Crystal record: Au3TaSe4 (Ima2)

Au3TaSe4 was derived from Au3TaSe4 (P-43m; itself a constructed crystal) by rearranging the Ta and Au atoms into a pattern of space group Ima2.

How was it computed?
The geometry is from r2SCAN (VASP, 450 eV cutoff) under symmetry constraints. Values from PBEsol (VASP) and the machine-learned potential PET-OMat-S follow a separate relaxation.

Computing times, on virtual CPUs of a shared Intel Xeon server
Method | k-points | One run
r2SCAN (VASP) | 5×5×5 | not given
r2SCAN (GPAW) | 5×5×5 | 24 min on 8 CPUs
PBEsol (VASP) | 5×5×5 | not given
PET-OMat-S | n/a | under 1 s on 1 CPU
One run is the wall time to compute the 16-atom cell from scratch, at fixed geometry with those k-points, plus any analysis of its bands, orbitals and charges, which differs between methods.

An atom moved by 1.1 Å as the cell relaxed, so its bonds may not be those that it was built with. A machine-learned potential finds that this structure, once disturbed, distorts and gains at least 40 meV per atom. The density of states is a broadened average over interpolated bands, and can be 20% or more from the value at the Fermi level itself.

Where are the atoms?
{"space_group": "Ima2 (No. 46)", "abc_angstrom": [7.846, 7.958, 12.982], "angles": [90, 90, 90], "sites": [["Se", "4b", 0.25, 0.4526, 0.4194], ["Se", "4b", 0.25, 0.0547, 0.3701], ["Se", "8c", 0.0298, 0.2576, 0.1404], ["Au", "4b", 0.75, 0.2407, 0.4299], ["Ta", "4a", 0, 0, 0.0425], ["Au", "4a", 0, 0, 0.5045], ["Au", "4b", 0.75, 0.1133, 0.2028]]}

What does the calculation predict?
Property | r2SCAN | PBEsol | PET-OMat-S
Formation energy (eV/atom) | −0.207 | −0.141 | −0.180
Volume per atom (Å³) | 25.33 | 22.81 | 25.55
Density of states within 0.4 eV of E_F (states/eV per atom) | 0.36 | 0.38 | n/a

It has no band gap in r2SCAN, and the states at the Fermi level are mainly Ta d and Se p.

What is known of its stability?
At 0 K, PET-OMat-S finds a vibration that is very soft or unstable. In r2SCAN another ordering, of space group P-43m, lies 156 meV/atom lower.